Relaxed point defects in HfYN2 (R-3m)

Each is one defect in a periodic cell, named by the atoms that it adds and removes. Nearby atoms may have rearranged, and its site needn't be the most stable one. Unless it was free, the lattice is the bulk crystal's, which may come from another functional.

One N vacancy (Hf18N35Y18), relaxed in r2SCAN:
71
Lattice="9.9253 0 0 -4.9626 -8.5956 0 13.2337 7.6405 -10.9066" pbc="T T T"
N 13.233 1.91 -10.901
Hf 11.526 0.924 -9.616
Hf 14.939 0.926 -9.62
Hf 18.197 0.991 -9.604
Hf 16.519 3.807 -9.615
Hf 19.871 3.806 -9.614
Hf 13.234 3.879 -9.62
Hf 14.919 6.668 -9.604
Hf 18.195 6.71 -9.614
Hf 21.477 6.669 -9.609
N 9.942 0.01 -8.372
N 13.235 -0.009 -8.409
N 16.528 0.007 -8.379
N 11.572 2.871 -8.409
N 14.894 2.869 -8.407
N 18.198 2.871 -8.407
N 13.233 5.715 -8.379
N 16.548 5.729 -8.407
N 19.847 5.728 -8.412
Y 8.275 -0.953 -6.903
Y 11.567 -0.952 -6.859
Y 14.895 -0.954 -6.856
Y 9.922 1.898 -6.859
Y 13.232 1.909 -6.891
Y 16.544 1.902 -6.864
Y 11.584 4.781 -6.856
Y 14.882 4.781 -6.864
Y 18.197 4.776 -6.864
N 6.607 -1.916 -5.454
N 9.93 -1.919 -5.453
N 8.266 0.964 -5.453
N 11.59 0.961 -5.453
N 14.881 0.961 -5.458
N 6.617 3.82 -5.453
N 13.236 3.811 -5.458
N 4.96 -4.767 -5.449
N 3.315 -1.916 -5.449
Y 6.612 -5.736 -4.05
Y 3.301 -0.001 -4.05
Y 0 -5.731 -4.042
Y 3.314 -5.736 -4.043
Y 1.652 -2.857 -4.043
Y 4.964 -2.864 -4.016
Y 8.274 -2.853 -4.048
Y 6.629 -0.003 -4.048
Y 9.922 -0.002 -4.004
N -1.651 -6.683 -2.495
N 1.648 -6.684 -2.5
N 4.963 -6.67 -2.527
N -0.002 -3.826 -2.5
N 3.302 -3.824 -2.5
N 6.624 -3.826 -2.497
N 1.668 -0.962 -2.527
N 8.254 -0.965 -2.534
N 4.962 -0.946 -2.497
Hf 0.002 -7.665 -1.293
Hf -3.28 -7.624 -1.297
Hf 3.277 -7.623 -1.303
Hf -1.675 -4.761 -1.293
Hf 1.678 -4.762 -1.291
Hf 4.962 -4.834 -1.287
Hf 0 -1.946 -1.303
Hf 3.258 -1.881 -1.287
Hf 6.67 -1.879 -1.29
N -1.615 -8.595 0
N -3.288 -5.696 0
N 3.289 -5.697 0
N 1.674 -2.899 0
N 4.963 -2.865 -0.006
N 8.251 -2.899 0
N 6.577 -0.001 0
